Relaxed structures from a DFT study of an adlayer of NH3 on Rh(211)

They can include metastable forms and reference structures, such as a clean host or a free molecule. Learned potentials proposed many of the starting structures, and made any amorphous part.

A slab (H3NRh72), relaxed in rev-vdW-DF2 with the first 36 atoms held:
76
Lattice="10.4379 0 0 -2.0876 10.227 0 0 0 25" pbc="T T F"
Rh 9.394 0.852 6
Rh 7.307 2.557 6
Rh 5.219 4.261 6
Rh 3.131 5.966 6
Rh 1.044 7.67 6
Rh -1.044 9.375 6
Rh 3.479 0 6.778
Rh 1.392 1.704 6.778
Rh -0.696 3.409 6.778
Rh 7.654 5.114 6.778
Rh 5.567 6.818 6.778
Rh 3.479 8.523 6.778
Rh 5.915 0.852 7.556
Rh 3.827 2.557 7.556
Rh 1.74 4.261 7.556
Rh -0.348 5.966 7.556
Rh 8.002 7.67 7.556
Rh 5.915 9.375 7.556
Rh 0 0 8.334
Rh 8.35 1.704 8.334
Rh 6.263 3.409 8.334
Rh 4.175 5.114 8.334
Rh 2.088 6.818 8.334
Rh 0 8.523 8.334
Rh 2.436 0.852 9.112
Rh 0.348 2.557 9.112
Rh 8.698 4.261 9.112
Rh 6.611 5.966 9.112
Rh 4.523 7.67 9.112
Rh 2.436 9.375 9.112
Rh 6.959 0 9.89
Rh 4.871 1.704 9.89
Rh 2.783 3.409 9.89
Rh 0.696 5.114 9.89
Rh -1.392 6.818 9.89
Rh 6.959 8.523 9.89
Rh 9.383 0.838 10.659
Rh 7.297 2.543 10.656
Rh 5.209 4.244 10.656
Rh 3.116 5.953 10.655
Rh 1.032 7.658 10.656
Rh -1.055 9.362 10.659
Rh 1.372 1.68 11.397
Rh 9.725 3.385 11.398
Rh 7.637 5.09 11.396
Rh 5.545 6.792 11.396
Rh 3.459 8.5 11.396
Rh 1.371 10.206 11.399
Rh 5.911 0.853 12.175
Rh 3.818 2.56 12.189
Rh 1.744 4.253 12.188
Rh -0.347 5.962 12.175
Rh 7.999 7.67 12.176
Rh 5.915 9.371 12.176
Rh 8.35 1.702 13.041
Rh 6.263 3.408 13.046
Rh 4.174 5.112 13.023
Rh 2.086 6.818 13.047
Rh -0.002 8.521 13.041
Rh 8.349 10.225 13.049
Rh 2.428 0.849 13.699
Rh 0.345 2.549 13.699
Rh 8.684 4.248 13.694
Rh 6.6 5.959 13.695
Rh 4.518 7.659 13.695
Rh 2.426 9.358 13.694
Rh 4.841 1.64 14.404
Rh 0.638 5.072 14.405
Rh 9.007 6.772 14.411
Rh 6.921 8.476 14.418
Rh 4.834 10.18 14.411
Rh 2.78 3.406 14.467
N 3.429 4.214 16.346
H 4.447 4.116 16.414
H 3.206 5.214 16.357
H 2.995 3.762 17.154

A slab (H3NRh72), relaxed in rev-vdW-DF2 with the first 36 atoms held:
76
Lattice="10.4379 0 0 -2.0876 10.227 0 0 0 25" pbc="T T F"
Rh 9.394 0.852 6
Rh 7.307 2.557 6
Rh 5.219 4.261 6
Rh 3.131 5.966 6
Rh 1.044 7.67 6
Rh -1.044 9.375 6
Rh 3.479 0 6.778
Rh 1.392 1.704 6.778
Rh -0.696 3.409 6.778
Rh 7.654 5.114 6.778
Rh 5.567 6.818 6.778
Rh 3.479 8.523 6.778
Rh 5.915 0.852 7.556
Rh 3.827 2.557 7.556
Rh 1.74 4.261 7.556
Rh -0.348 5.966 7.556
Rh 8.002 7.67 7.556
Rh 5.915 9.375 7.556
Rh 0 0 8.334
Rh 8.35 1.704 8.334
Rh 6.263 3.409 8.334
Rh 4.175 5.114 8.334
Rh 2.088 6.818 8.334
Rh 0 8.523 8.334
Rh 2.436 0.852 9.112
Rh 0.348 2.557 9.112
Rh 8.698 4.261 9.112
Rh 6.611 5.966 9.112
Rh 4.523 7.67 9.112
Rh 2.436 9.375 9.112
Rh 6.959 0 9.89
Rh 4.871 1.704 9.89
Rh 2.783 3.409 9.89
Rh 0.696 5.114 9.89
Rh -1.392 6.818 9.89
Rh 6.959 8.523 9.89
Rh 9.383 0.838 10.659
Rh 7.297 2.543 10.656
Rh 5.209 4.243 10.655
Rh 3.116 5.953 10.655
Rh 1.032 7.658 10.656
Rh -1.055 9.362 10.659
Rh 1.372 1.681 11.397
Rh 9.725 3.385 11.398
Rh 7.636 5.09 11.396
Rh 5.545 6.792 11.396
Rh 3.459 8.5 11.396
Rh 1.371 10.206 11.398
Rh 5.912 0.853 12.175
Rh 3.819 2.56 12.188
Rh 1.744 4.253 12.188
Rh -0.347 5.963 12.175
Rh 7.999 7.67 12.176
Rh 5.915 9.371 12.176
Rh 8.35 1.702 13.041
Rh 6.263 3.407 13.047
Rh 4.174 5.112 13.021
Rh 2.086 6.818 13.047
Rh -0.002 8.521 13.041
Rh 8.349 10.225 13.049
Rh 2.428 0.85 13.7
Rh 0.347 2.549 13.7
Rh 8.684 4.248 13.694
Rh 6.6 5.959 13.695
Rh 4.518 7.659 13.695
Rh 2.425 9.358 13.694
Rh 4.841 1.64 14.405
Rh 0.639 5.072 14.405
Rh 9.007 6.772 14.411
Rh 6.921 8.476 14.418
Rh 4.834 10.18 14.411
Rh 2.781 3.406 14.468
N 3.463 4.252 16.317
H 3.232 5.251 16.316
H 4.484 4.165 16.358
H 3.053 3.812 17.144

A slab (H3NRh72), relaxed in rev-vdW-DF2 with the first 36 atoms held:
76
Lattice="10.4379 0 0 -2.0876 10.227 0 0 0 25" pbc="T T F"
Rh 9.394 0.852 6
Rh 7.307 2.557 6
Rh 5.219 4.261 6
Rh 3.131 5.966 6
Rh 1.044 7.67 6
Rh -1.044 9.375 6
Rh 3.479 0 6.778
Rh 1.392 1.704 6.778
Rh -0.696 3.409 6.778
Rh 7.654 5.114 6.778
Rh 5.567 6.818 6.778
Rh 3.479 8.523 6.778
Rh 5.915 0.852 7.556
Rh 3.827 2.557 7.556
Rh 1.74 4.261 7.556
Rh -0.348 5.966 7.556
Rh 8.002 7.67 7.556
Rh 5.915 9.375 7.556
Rh 0 0 8.334
Rh 8.35 1.704 8.334
Rh 6.263 3.409 8.334
Rh 4.175 5.114 8.334
Rh 2.088 6.818 8.334
Rh 0 8.523 8.334
Rh 2.436 0.852 9.112
Rh 0.348 2.557 9.112
Rh 8.698 4.261 9.112
Rh 6.611 5.966 9.112
Rh 4.523 7.67 9.112
Rh 2.436 9.375 9.112
Rh 6.959 0 9.89
Rh 4.871 1.704 9.89
Rh 2.783 3.409 9.89
Rh 0.696 5.114 9.89
Rh -1.392 6.818 9.89
Rh 6.959 8.523 9.89
Rh 9.383 0.839 10.659
Rh 7.296 2.543 10.659
Rh 5.209 4.247 10.656
Rh 3.122 5.948 10.655
Rh 1.028 7.657 10.655
Rh -1.055 9.362 10.656
Rh 1.371 1.683 11.398
Rh 9.722 3.385 11.397
Rh 7.638 5.089 11.398
Rh 5.549 6.794 11.396
Rh 3.458 8.496 11.396
Rh 1.372 10.205 11.396
Rh 5.915 0.849 12.176
Rh 3.824 2.557 12.175
Rh 1.731 4.264 12.188
Rh -0.343 5.957 12.188
Rh 8.004 7.667 12.175
Rh 5.911 9.374 12.176
Rh 8.349 1.702 13.049
Rh 6.262 3.406 13.041
Rh 4.175 5.112 13.047
Rh 2.086 6.816 13.022
Rh -0.002 8.522 13.046
Rh 8.348 10.226 13.041
Rh 2.425 0.835 13.694
Rh 0.34 2.553 13.699
Rh 8.697 4.253 13.699
Rh 6.596 5.952 13.694
Rh 4.513 7.663 13.696
Rh 2.431 9.363 13.695
Rh 4.834 1.657 14.411
Rh 2.754 3.344 14.404
Rh 8.989 6.775 14.405
Rh 6.919 8.477 14.411
Rh 4.833 10.18 14.418
Rh 0.692 5.11 14.467
N 1.376 5.915 16.333
H 2.397 5.993 16.286
H 0.991 6.858 16.45
H 1.119 5.344 17.143

A slab (H3NRh72), relaxed in rev-vdW-DF2 with the first 36 atoms held:
76
Lattice="10.4379 0 0 -2.0876 10.227 0 0 0 25" pbc="T T F"
Rh 9.394 0.852 6
Rh 7.307 2.557 6
Rh 5.219 4.261 6
Rh 3.131 5.966 6
Rh 1.044 7.67 6
Rh -1.044 9.375 6
Rh 3.479 0 6.778
Rh 1.392 1.704 6.778
Rh -0.696 3.409 6.778
Rh 7.654 5.114 6.778
Rh 5.567 6.818 6.778
Rh 3.479 8.523 6.778
Rh 5.915 0.852 7.556
Rh 3.827 2.557 7.556
Rh 1.74 4.261 7.556
Rh -0.348 5.966 7.556
Rh 8.002 7.67 7.556
Rh 5.915 9.375 7.556
Rh 0 0 8.334
Rh 8.35 1.704 8.334
Rh 6.263 3.409 8.334
Rh 4.175 5.114 8.334
Rh 2.088 6.818 8.334
Rh 0 8.523 8.334
Rh 2.436 0.852 9.112
Rh 0.348 2.557 9.112
Rh 8.698 4.261 9.112
Rh 6.611 5.966 9.112
Rh 4.523 7.67 9.112
Rh 2.436 9.375 9.112
Rh 6.959 0 9.89
Rh 4.871 1.704 9.89
Rh 2.783 3.409 9.89
Rh 0.696 5.114 9.89
Rh -1.392 6.818 9.89
Rh 6.959 8.523 9.89
Rh 9.383 0.839 10.659
Rh 7.296 2.543 10.659
Rh 5.209 4.247 10.656
Rh 3.122 5.948 10.656
Rh 1.028 7.657 10.655
Rh -1.056 9.363 10.656
Rh 1.371 1.683 11.398
Rh 9.722 3.385 11.397
Rh 7.638 5.089 11.398
Rh 5.549 6.794 11.396
Rh 3.458 8.496 11.396
Rh 1.372 10.204 11.396
Rh 5.915 0.849 12.176
Rh 3.824 2.557 12.175
Rh 1.73 4.264 12.188
Rh -0.343 5.957 12.188
Rh 8.004 7.667 12.175
Rh 5.912 9.374 12.176
Rh 8.349 1.702 13.048
Rh 6.262 3.406 13.041
Rh 4.175 5.112 13.046
Rh 2.086 6.816 13.023
Rh -0.002 8.522 13.046
Rh 8.348 10.226 13.041
Rh 2.425 0.835 13.694
Rh 0.34 2.553 13.699
Rh 8.696 4.253 13.699
Rh 6.596 5.952 13.694
Rh 4.513 7.663 13.695
Rh 2.43 9.363 13.695
Rh 4.834 1.657 14.411
Rh 2.754 3.344 14.404
Rh 8.989 6.776 14.404
Rh 6.92 8.477 14.411
Rh 4.833 10.18 14.418
Rh 0.693 5.11 14.467
N 1.358 5.913 16.341
H 2.383 5.906 16.345
H 1.047 6.887 16.41
H 1.015 5.393 17.153

A slab (H3NRh72), relaxed in rev-vdW-DF2 with the first 36 atoms held:
76
Lattice="10.4379 0 0 -2.0876 10.227 0 0 0 25" pbc="T T F"
Rh 9.394 0.852 6
Rh 7.307 2.557 6
Rh 5.219 4.261 6
Rh 3.131 5.966 6
Rh 1.044 7.67 6
Rh -1.044 9.375 6
Rh 3.479 0 6.778
Rh 1.392 1.704 6.778
Rh -0.696 3.409 6.778
Rh 7.654 5.114 6.778
Rh 5.567 6.818 6.778
Rh 3.479 8.523 6.778
Rh 5.915 0.852 7.556
Rh 3.827 2.557 7.556
Rh 1.74 4.261 7.556
Rh -0.348 5.966 7.556
Rh 8.002 7.67 7.556
Rh 5.915 9.375 7.556
Rh 0 0 8.334
Rh 8.35 1.704 8.334
Rh 6.263 3.409 8.334
Rh 4.175 5.114 8.334
Rh 2.088 6.818 8.334
Rh 0 8.523 8.334
Rh 2.436 0.852 9.112
Rh 0.348 2.557 9.112
Rh 8.698 4.261 9.112
Rh 6.611 5.966 9.112
Rh 4.523 7.67 9.112
Rh 2.436 9.375 9.112
Rh 6.959 0 9.89
Rh 4.871 1.704 9.89
Rh 2.783 3.409 9.89
Rh 0.696 5.114 9.89
Rh -1.392 6.818 9.89
Rh 6.959 8.523 9.89
Rh 9.384 0.838 10.659
Rh 7.297 2.543 10.656
Rh 5.209 4.243 10.655
Rh 3.116 5.953 10.655
Rh 1.032 7.658 10.656
Rh -1.055 9.362 10.659
Rh 1.372 1.681 11.397
Rh 9.725 3.385 11.398
Rh 7.636 5.09 11.396
Rh 5.545 6.792 11.396
Rh 3.459 8.5 11.396
Rh 1.371 10.206 11.398
Rh 5.912 0.853 12.175
Rh 3.818 2.56 12.188
Rh 1.744 4.253 12.188
Rh -0.347 5.963 12.175
Rh 7.999 7.67 12.176
Rh 5.915 9.371 12.176
Rh 8.35 1.702 13.041
Rh 6.263 3.407 13.047
Rh 4.174 5.112 13.021
Rh 2.086 6.818 13.047
Rh -0.003 8.521 13.041
Rh 8.349 10.225 13.049
Rh 2.428 0.849 13.699
Rh 0.346 2.549 13.7
Rh 8.684 4.248 13.694
Rh 6.6 5.959 13.695
Rh 4.518 7.659 13.695
Rh 2.425 9.358 13.694
Rh 4.841 1.64 14.405
Rh 0.638 5.072 14.404
Rh 9.007 6.772 14.411
Rh 6.921 8.476 14.418
Rh 4.834 10.18 14.411
Rh 2.781 3.406 14.467
N 3.442 4.243 16.328
H 3.238 5.248 16.314
H 4.458 4.127 16.399
H 2.996 3.821 17.146

A slab (H12N4Rh72), relaxed in rev-vdW-DF2 with the first 36 atoms held:
88
Lattice="10.4379 0 0 -2.0876 10.227 0 0 0 25" pbc="T T F"
Rh 9.394 0.852 6
Rh 7.307 2.557 6
Rh 5.219 4.261 6
Rh 3.131 5.966 6
Rh 1.044 7.67 6
Rh -1.044 9.375 6
Rh 3.479 0 6.778
Rh 1.392 1.704 6.778
Rh -0.696 3.409 6.778
Rh 7.654 5.114 6.778
Rh 5.567 6.818 6.778
Rh 3.479 8.523 6.778
Rh 5.915 0.852 7.556
Rh 3.827 2.557 7.556
Rh 1.74 4.261 7.556
Rh -0.348 5.966 7.556
Rh 8.002 7.67 7.556
Rh 5.915 9.375 7.556
Rh 0 0 8.334
Rh 8.35 1.704 8.334
Rh 6.263 3.409 8.334
Rh 4.175 5.114 8.334
Rh 2.088 6.818 8.334
Rh 0 8.523 8.334
Rh 2.436 0.852 9.112
Rh 0.348 2.557 9.112
Rh 8.698 4.261 9.112
Rh 6.611 5.966 9.112
Rh 4.523 7.67 9.112
Rh 2.436 9.375 9.112
Rh 6.959 0 9.89
Rh 4.871 1.704 9.89
Rh 2.783 3.409 9.89
Rh 0.696 5.114 9.89
Rh -1.392 6.818 9.89
Rh 6.959 8.523 9.89
Rh 9.39 0.847 10.649
Rh 7.3 2.539 10.647
Rh 5.203 4.251 10.647
Rh 3.127 5.961 10.649
Rh 1.037 7.653 10.647
Rh -1.059 9.365 10.647
Rh 1.369 1.685 11.422
Rh 9.727 3.383 11.422
Rh 7.633 5.088 11.397
Rh 5.544 6.799 11.422
Rh 3.465 8.496 11.422
Rh 1.37 10.201 11.397
Rh 5.907 0.857 12.184
Rh 3.832 2.551 12.184
Rh 1.726 4.245 12.179
Rh -0.355 5.97 12.184
Rh 8.008 7.665 12.184
Rh 5.901 9.358 12.179
Rh 8.334 1.697 13.014
Rh 6.264 3.41 13.009
Rh 4.172 5.096 13.014
Rh 2.071 6.811 13.014
Rh 0.001 8.524 13.009
Rh 8.347 10.209 13.014
Rh 2.453 0.844 13.704
Rh 8.687 4.276 13.704
Rh 6.628 5.958 13.704
Rh 2.424 9.39 13.704
Rh 0.317 2.52 13.794
Rh 4.492 7.633 13.794
Rh 2.749 3.388 14.409
Rh 0.682 5.076 14.408
Rh 6.924 8.502 14.409
Rh 4.857 10.19 14.408
Rh 4.87 1.705 14.479
Rh -1.392 6.818 14.479
H 9.613 1.108 15.705
H 3.349 6.222 15.705
N -0.184 1.912 15.793
H 6.258 3.434 15.833
N 3.991 7.026 15.793
H -0.004 8.547 15.833
N 5.665 2.685 16.224
N -0.597 7.799 16.224
H 0.665 1.637 16.295
H 9.788 2.684 16.279
H 4.84 6.749 16.294
H 3.527 7.798 16.28
H 6.244 2.055 16.786
H 4.931 3.104 16.801
H -0.019 7.169 16.786
H -1.331 8.218 16.801

A slab (H12N4Rh72), relaxed in rev-vdW-DF2 with the first 36 atoms held:
88
Lattice="10.4379 0 0 -2.0876 10.227 0 0 0 25" pbc="T T F"
Rh 9.394 0.852 6
Rh 7.307 2.557 6
Rh 5.219 4.261 6
Rh 3.131 5.966 6
Rh 1.044 7.67 6
Rh -1.044 9.375 6
Rh 3.479 0 6.778
Rh 1.392 1.704 6.778
Rh -0.696 3.409 6.778
Rh 7.654 5.114 6.778
Rh 5.567 6.818 6.778
Rh 3.479 8.523 6.778
Rh 5.915 0.852 7.556
Rh 3.827 2.557 7.556
Rh 1.74 4.261 7.556
Rh -0.348 5.966 7.556
Rh 8.002 7.67 7.556
Rh 5.915 9.375 7.556
Rh 0 0 8.334
Rh 8.35 1.704 8.334
Rh 6.263 3.409 8.334
Rh 4.175 5.114 8.334
Rh 2.088 6.818 8.334
Rh 0 8.523 8.334
Rh 2.436 0.852 9.112
Rh 0.348 2.557 9.112
Rh 8.698 4.261 9.112
Rh 6.611 5.966 9.112
Rh 4.523 7.67 9.112
Rh 2.436 9.375 9.112
Rh 6.959 0 9.89
Rh 4.871 1.704 9.89
Rh 2.783 3.409 9.89
Rh 0.696 5.114 9.89
Rh -1.392 6.818 9.89
Rh 6.959 8.523 9.89
Rh 5.204 4.25 10.648
Rh -1.051 9.358 10.648
Rh 9.377 0.837 10.653
Rh 7.295 2.537 10.652
Rh 3.123 5.95 10.651
Rh 1.031 7.659 10.651
Rh 1.375 1.683 11.406
Rh 9.725 3.388 11.402
Rh 7.636 5.093 11.406
Rh 5.549 6.799 11.403
Rh 3.464 8.504 11.412
Rh 1.376 10.206 11.404
Rh 5.919 0.848 12.211
Rh 3.833 2.557 12.18
Rh 1.739 4.266 12.182
Rh -0.344 5.966 12.181
Rh 8.001 7.676 12.18
Rh 5.91 9.378 12.211
Rh 10.435 0.003 12.981
Rh 6.266 3.407 12.981
Rh 2.086 6.816 12.995
Rh 8.357 1.713 13.057
Rh 4.179 5.117 13.069
Rh 0.003 8.527 13.069
Rh 2.43 0.845 13.708
Rh 0.34 2.555 13.705
Rh 8.698 4.253 13.705
Rh 6.604 5.959 13.708
Rh 4.527 7.652 13.706
Rh 2.417 9.375 13.707
Rh 2.731 3.351 14.402
Rh 8.999 6.755 14.402
Rh 4.85 1.722 14.473
Rh 0.686 5.101 14.47
Rh 6.98 8.505 14.473
Rh 4.832 10.179 14.46
H 5.513 3.9 15.791
H -1.449 9.569 15.799
H 1.353 7.162 15.96
H 9.765 0.308 16.072
H 6.701 2.791 16.085
N 5.683 2.924 16.077
H 2.548 6.011 16.108
N 1.533 6.165 16.141
N 7.996 9.558 16.076
N 4.489 9.76 16.571
H 4.759 8.779 16.704
H 3.476 9.848 16.709
H 5.29 2.772 17.011
H 7.911 9.153 17.013
H 1.156 5.892 17.052
H 7.065 0.116 17.256

A slab (H12N4Rh72), relaxed in rev-vdW-DF2 with the first 36 atoms held:
88
Lattice="10.4379 0 0 -2.0876 10.227 0 0 0 25" pbc="T T F"
Rh 9.394 0.852 6
Rh 7.307 2.557 6
Rh 5.219 4.261 6
Rh 3.131 5.966 6
Rh 1.044 7.67 6
Rh -1.044 9.375 6
Rh 3.479 0 6.778
Rh 1.392 1.704 6.778
Rh -0.696 3.409 6.778
Rh 7.654 5.114 6.778
Rh 5.567 6.818 6.778
Rh 3.479 8.523 6.778
Rh 5.915 0.852 7.556
Rh 3.827 2.557 7.556
Rh 1.74 4.261 7.556
Rh -0.348 5.966 7.556
Rh 8.002 7.67 7.556
Rh 5.915 9.375 7.556
Rh 0 0 8.334
Rh 8.35 1.704 8.334
Rh 6.263 3.409 8.334
Rh 4.175 5.114 8.334
Rh 2.088 6.818 8.334
Rh 0 8.523 8.334
Rh 2.436 0.852 9.112
Rh 0.348 2.557 9.112
Rh 8.698 4.261 9.112
Rh 6.611 5.966 9.112
Rh 4.523 7.67 9.112
Rh 2.436 9.375 9.112
Rh 6.959 0 9.89
Rh 4.871 1.704 9.89
Rh 2.783 3.409 9.89
Rh 0.696 5.114 9.89
Rh -1.392 6.818 9.89
Rh 6.959 8.523 9.89
Rh 9.378 0.842 10.647
Rh 7.302 2.552 10.649
Rh 5.212 4.244 10.647
Rh 3.116 5.956 10.647
Rh 1.04 7.665 10.649
Rh -1.05 9.357 10.647
Rh 1.37 1.678 11.397
Rh 9.719 3.39 11.422
Rh 7.64 5.088 11.422
Rh 5.546 6.792 11.397
Rh 3.457 8.503 11.422
Rh 1.377 10.201 11.422
Rh 5.902 0.836 12.179
Rh 3.821 2.561 12.184
Rh 1.746 4.256 12.184
Rh -0.361 5.949 12.179
Rh 7.996 7.675 12.184
Rh 5.921 9.369 12.184
Rh 0.001 0.002 13.008
Rh 8.347 1.687 13.014
Rh 6.246 3.402 13.014
Rh 4.177 5.115 13.008
Rh 2.084 6.801 13.014
Rh -0.016 8.515 13.014
Rh 2.425 0.868 13.704
Rh 0.366 2.549 13.704
Rh 6.6 5.981 13.704
Rh 4.541 7.663 13.704
Rh 8.668 4.224 13.794
Rh 2.405 9.338 13.794
Rh 4.858 1.667 14.409
Rh 0.662 5.093 14.409
Rh 9.033 6.781 14.409
Rh 4.837 10.206 14.409
Rh 2.784 3.409 14.479
Rh 6.959 8.523 14.479
H 7.52 2.818 15.706
H 1.257 7.932 15.706
H 0.029 0.003 15.83
N 8.17 3.615 15.793
H 4.176 5.14 15.83
N 1.908 8.728 15.793
N 3.586 4.389 16.221
N 7.758 9.504 16.221
H 9.02 3.328 16.288
H 7.718 4.39 16.287
H 2.757 8.438 16.287
H 1.457 9.503 16.288
H 4.169 3.76 16.779
H 2.853 4.804 16.802
H 8.309 8.868 16.805
H 7.026 9.953 16.777

A slab (H12N4Rh72), relaxed in rev-vdW-DF2 with the first 36 atoms held:
88
Lattice="10.4379 0 0 -2.0876 10.227 0 0 0 25" pbc="T T F"
Rh 9.394 0.852 6
Rh 7.307 2.557 6
Rh 5.219 4.261 6
Rh 3.131 5.966 6
Rh 1.044 7.67 6
Rh -1.044 9.375 6
Rh 3.479 0 6.778
Rh 1.392 1.704 6.778
Rh -0.696 3.409 6.778
Rh 7.654 5.114 6.778
Rh 5.567 6.818 6.778
Rh 3.479 8.523 6.778
Rh 5.915 0.852 7.556
Rh 3.827 2.557 7.556
Rh 1.74 4.261 7.556
Rh -0.348 5.966 7.556
Rh 8.002 7.67 7.556
Rh 5.915 9.375 7.556
Rh 0 0 8.334
Rh 8.35 1.704 8.334
Rh 6.263 3.409 8.334
Rh 4.175 5.114 8.334
Rh 2.088 6.818 8.334
Rh 0 8.523 8.334
Rh 2.436 0.852 9.112
Rh 0.348 2.557 9.112
Rh 8.698 4.261 9.112
Rh 6.611 5.966 9.112
Rh 4.523 7.67 9.112
Rh 2.436 9.375 9.112
Rh 6.959 0 9.89
Rh 4.871 1.704 9.89
Rh 2.783 3.409 9.89
Rh 0.696 5.114 9.89
Rh -1.392 6.818 9.89
Rh 6.959 8.523 9.89
Rh 9.391 0.841 10.647
Rh 7.291 2.545 10.649
Rh 1.037 7.653 10.646
Rh -1.058 9.365 10.649
Rh 5.208 4.247 10.655
Rh 3.121 5.952 10.658
Rh 1.376 1.683 11.407
Rh 9.723 3.386 11.405
Rh 7.636 5.093 11.398
Rh 5.547 6.802 11.419
Rh 3.468 8.495 11.421
Rh 1.375 10.203 11.401
Rh 5.915 0.852 12.18
Rh 3.821 2.563 12.198
Rh 1.746 4.252 12.199
Rh -0.346 5.967 12.185
Rh 8.005 7.67 12.182
Rh 5.899 9.366 12.197
Rh 8.35 1.702 12.988
Rh 4.182 5.101 13.006
Rh 2.076 6.814 13.023
Rh -0.004 8.522 12.995
Rh -0.001 0.003 13.059
Rh 6.265 3.414 13.059
Rh 2.433 0.825 13.703
Rh 0.327 2.548 13.705
Rh 8.692 4.261 13.704
Rh 6.629 5.956 13.7
Rh 2.433 9.377 13.704
Rh 4.501 7.656 13.786
Rh 4.832 1.647 14.408
Rh 0.653 5.064 14.413
Rh 6.933 8.477 14.408
Rh 6.973 0.028 14.478
Rh 2.753 3.378 14.464
Rh -1.387 6.816 14.473
H 3.261 6.31 15.675
N 4.008 7.014 15.78
H 0.116 8.486 15.789
H 8.849 1.137 15.963
H 7.51 2.114 16.019
N 7.833 1.143 16.116
H 4.833 6.593 16.217
N -0.594 7.85 16.188
H 3.675 7.812 16.328
N 2.593 3.068 16.597
H -1.322 8.413 16.638
H 2.402 2.069 16.718
H -0.154 7.222 16.864
H 1.807 3.61 16.969
H 7.615 0.793 17.052
H 3.453 3.304 17.099

A slab (H18N6Rh72), relaxed in rev-vdW-DF2 with the first 36 atoms held:
96
Lattice="10.4379 0 0 -2.0876 10.227 0 0 0 25" pbc="T T F"
Rh 9.394 0.852 6
Rh 7.307 2.557 6
Rh 5.219 4.261 6
Rh 3.131 5.966 6
Rh 1.044 7.67 6
Rh -1.044 9.375 6
Rh 3.479 0 6.778
Rh 1.392 1.704 6.778
Rh -0.696 3.409 6.778
Rh 7.654 5.114 6.778
Rh 5.567 6.818 6.778
Rh 3.479 8.523 6.778
Rh 5.915 0.852 7.556
Rh 3.827 2.557 7.556
Rh 1.74 4.261 7.556
Rh -0.348 5.966 7.556
Rh 8.002 7.67 7.556
Rh 5.915 9.375 7.556
Rh 0 0 8.334
Rh 8.35 1.704 8.334
Rh 6.263 3.409 8.334
Rh 4.175 5.114 8.334
Rh 2.088 6.818 8.334
Rh 0 8.523 8.334
Rh 2.436 0.852 9.112
Rh 0.348 2.557 9.112
Rh 8.698 4.261 9.112
Rh 6.611 5.966 9.112
Rh 4.523 7.67 9.112
Rh 2.436 9.375 9.112
Rh 6.959 0 9.89
Rh 4.871 1.704 9.89
Rh 2.783 3.409 9.89
Rh 0.696 5.114 9.89
Rh -1.392 6.818 9.89
Rh 6.959 8.523 9.89
Rh 9.379 0.839 10.649
Rh 7.297 2.539 10.649
Rh 5.204 4.248 10.649
Rh 3.122 5.949 10.649
Rh 1.029 7.657 10.649
Rh -1.054 9.358 10.649
Rh 1.379 1.689 11.411
Rh 9.728 3.392 11.4
Rh 7.642 5.098 11.41
Rh 5.553 6.801 11.401
Rh 3.466 8.507 11.411
Rh 1.378 10.21 11.401
Rh 5.919 0.852 12.205
Rh 3.827 2.561 12.205
Rh 1.743 4.261 12.205
Rh -0.349 5.969 12.205
Rh 8.006 7.67 12.205
Rh 5.914 9.379 12.205
Rh 0.004 0.005 12.972
Rh 6.267 3.414 12.972
Rh 2.091 6.823 12.972
Rh 8.359 1.715 13.058
Rh 4.184 5.124 13.058
Rh 0.009 8.533 13.058
Rh 2.436 0.834 13.708
Rh 0.33 2.553 13.708
Rh 8.699 4.243 13.708
Rh 6.593 5.962 13.708
Rh 4.523 7.652 13.708
Rh 2.418 9.371 13.708
Rh 2.745 3.362 14.448
Rh 9.008 6.77 14.448
Rh 4.833 10.179 14.448
Rh 4.87 1.703 14.47
Rh 0.695 5.112 14.47
Rh 6.958 8.521 14.47
H 9.758 0.454 15.836
H 6.853 2.816 15.835
H 5.578 3.866 15.834
H 2.675 6.228 15.838
H 1.398 7.275 15.835
H -1.495 9.628 15.837
N 5.844 2.89 16.036
N 1.666 6.3 16.038
N 7.934 9.705 16.037
N 2.389 2.93 16.561
N 8.648 6.334 16.56
N 4.478 9.748 16.561
H 2.652 1.944 16.675
H 1.374 3.025 16.683
H 8.912 5.348 16.671
H 7.632 6.427 16.679
H 4.742 8.762 16.675
H 3.463 9.842 16.683
H 5.664 2.673 17.022
H 1.484 6.082 17.023
H 7.753 9.486 17.023
H 7.052 0.092 17.259
H 2.876 3.5 17.26
H -1.306 6.902 17.262
